Relaxed structures: GaAs0.0625Sb0.9375/AlAs on In0.47Al0.53As(001)

Each layer is strained to the substrate's lattice, and an alloy is one quasirandom cell.

Bulk GaAs0.0625Sb0.9375, strained in its (001) plane (GaAs0.0625Sb0.9375), relaxed in r2SCAN+rVV10:
{"group": "P-4m2", "cell": {"a": 8.292, "c": 12.544}, "sites": [["As", "1a", 0, 0, 0], ["Ga", "4j", 0, 0.2388, 0.1182], ["Ga", "4j", 0, 0.2501, 0.6252], ["Ga", "4k", 0.2483, 0.5, 0.373], ["Ga", "4k", 0.2499, 0.5, 0.8746], ["Sb", "1b", 0.5, 0.5, 0], ["Sb", "1c", 0.5, 0.5, 0.5], ["Sb", "1d", 0, 0, 0.5], ["Sb", "2g", 0, 0.5, 0.4999], ["Sb", "2g", 0, 0.5, 0.9996], ["Sb", "8l", 0.2475, 0.2481, 0.2479]]}

Bulk AlAs, strained in its (001) plane (AlAs), relaxed in r2SCAN+rVV10:
{"group": "I-4m2", "cell": {"a": 4.146, "c": 5.463}, "sites": [["Al", "2d", 0, 0.5, 0.75], ["As", "2b", 0, 0, 0.5]]}

A superlattice of the two layers (24 Al, 26 As, 24 Ga and 22 Sb atoms), relaxed in r2SCAN:
96
Lattice="8.2915 0 0 0 8.2915 0 0 0 35.234" pbc="T T T"
Ga 0.006 4.146 0.764
Ga 4.14 4.146 0.764
Ga 0.082 0 0.856
Ga 4.064 0 0.856
As 2.073 0 2.329
Sb 2.073 4.146 2.341
Sb 6.219 4.146 2.337
Sb 6.219 0 2.354
Ga 2.073 1.975 3.819
Ga 2.073 6.316 3.819
Ga 6.219 2.075 3.913
Ga 6.219 6.216 3.913
Sb 0.022 2.056 5.45
Sb 4.124 2.056 5.45
Sb 0.022 6.235 5.45
Sb 4.124 6.235 5.45
Ga 0 0 7.046
Ga 4.145 0 7.046
Ga 0.017 4.146 7.021
Ga 4.129 4.146 7.021
Sb 2.073 0 8.62
Sb 6.219 0 8.617
Sb 2.073 4.146 8.618
Sb 6.219 4.146 8.613
Ga 2.073 2.074 10.193
Ga 6.219 2.06 10.209
Ga 2.073 6.217 10.193
Ga 6.219 6.232 10.209
Sb 0.014 2.054 11.784
Sb 4.132 2.054 11.784
Sb 0.014 6.238 11.784
Sb 4.132 6.238 11.784
Ga 4.147 4.146 13.327
Ga 8.29 4.146 13.327
Ga 0.091 0 13.412
Ga 4.055 0 13.412
As 2.073 0 14.892
Sb 6.219 0 14.903
Sb 2.073 4.146 14.891
Sb 6.219 4.146 14.903
Ga 2.073 1.978 16.376
Ga 2.073 6.314 16.376
Ga 6.219 2.07 16.475
Ga 6.219 6.222 16.475
Sb 0.026 2.054 18.009
Sb 4.12 2.054 18.009
Sb 0.026 6.238 18.009
Sb 4.12 6.238 18.009
Al 0.002 0 19.638
Al 4.144 0 19.638
Al 0.024 4.146 19.601
Al 4.121 4.146 19.601
As 2.073 0 21.011
As 6.219 0 21.003
As 2.073 4.146 21.004
As 6.219 4.146 20.958
Al 2.073 2.074 22.373
Al 6.219 2.081 22.356
Al 2.073 6.217 22.373
Al 6.219 6.21 22.356
As 4.15 2.076 23.73
As 8.288 2.076 23.73
As 4.15 6.216 23.73
As 8.288 6.216 23.73
Al 4.148 0 25.096
Al 8.289 0 25.096
Al 4.147 4.146 25.1
Al 8.291 4.146 25.1
As 2.073 0 26.464
As 6.219 0 26.465
As 2.073 4.146 26.465
As 6.219 4.146 26.465
Al 2.073 2.075 27.835
Al 6.219 2.074 27.831
Al 2.073 6.217 27.835
Al 6.219 6.218 27.831
As 4.149 2.076 29.2
As 8.289 2.076 29.2
As 4.149 6.215 29.2
As 8.289 6.215 29.2
Al 4.147 0 30.56
Al 8.29 0 30.56
Al 4.153 4.146 30.575
Al 8.284 4.146 30.575
As 2.073 0 31.918
As 6.219 0 31.926
As 2.073 4.146 31.927
As 6.219 4.146 31.969
Al 2.073 2.07 33.284
Al 6.219 2.05 33.318
Al 2.073 6.222 33.284
Al 6.219 6.241 33.318
As 0.018 2.051 34.661
As 4.128 2.051 34.661
As 0.018 6.24 34.661
As 4.128 6.24 34.661
